Orthorhombic La2ZrTaGe2 from first principles

This crystal was modelled from LaZrGe (I4/mmm; itself a constructed crystal) by replacing 50% of the Zr by Hf in an ordered pattern, then replacing Hf by Ta.

r2SCAN: meta-GGA DFT, gave the structure
HSE06: hybrid DFT, relaxed for itself
PBEsol: plane-wave DFT, relaxed for itself
PET-OMat-S: machine-learned potential, relaxed for itself

Computing times, on virtual CPUs of a shared AMD EPYC server
Method | k-points | One run
r2SCAN | 8×8×8 | 92 s on 1 CPU
PBEsol | 8×8×8 | 1.7 min on 1 CPU
r2SCAN+D3(BJ)-ATM+SOC | 8×8×8 | 2.7 min on 2 CPUs
HSE06 | 7×7×7 | 2.5 min on 6 CPUs
PET-OMat-S | n/a | under 1 s on 1 CPU
One run is the wall time to compute the 6-atom cell from scratch, at fixed geometry with those k-points, plus any analysis of its bands, orbitals and charges, which differs between methods.

HSE06 tends to make a metal's bands too wide and its moments too large, so a GGA is often nearer to measurement. The density of states is a broadened average over interpolated bands, and can be 20% or more from the value at the Fermi level itself.

Property | Method and value
Formation energy (eV/atom) | r2SCAN gives −0.618, HSE06 gives −0.631, PBEsol gives −0.593, PET-OMat-S gives −0.555
Volume per atom (Å³) | r2SCAN gives 24.54, HSE06 gives 24.58, PBEsol gives 23.43, PET-OMat-S gives 24.69
Bulk modulus (GPa) | HSE06 gives 58, PBEsol gives 71, PET-OMat-S gives 58
Density of states at E_F (states/eV per atom) | r2SCAN gives 0.92, HSE06 gives 0.74, PBEsol gives 0.93
Shear modulus (GPa) | HSE06 gives 33, PBEsol gives 29, PET-OMat-S gives 21
Debye temperature from elasticity (K) | HSE06 gives 235, PBEsol gives 220, PET-OMat-S gives 190

It has no band gap in r2SCAN. It has none in HSE06 either.

At 0 K, r2SCAN finds no imaginary vibration at the zone centre.

The crystal is orthorhombic (Immm). Its primitive cell in POSCAR format:
La2ZrTaGe2
1.0
3.9534 0.0001 0
-0.0001 4.3454 0
1.9768 -2.1726 8.5726
Ge Ta Zr La
2 1 1 2
Direct
0.6133 0.3867 0.7734
0.3867 0.6133 0.2266
0 0.5 0
0.5 0 0
0.8263 0.1737 0.3474
0.1737 0.8263 0.6526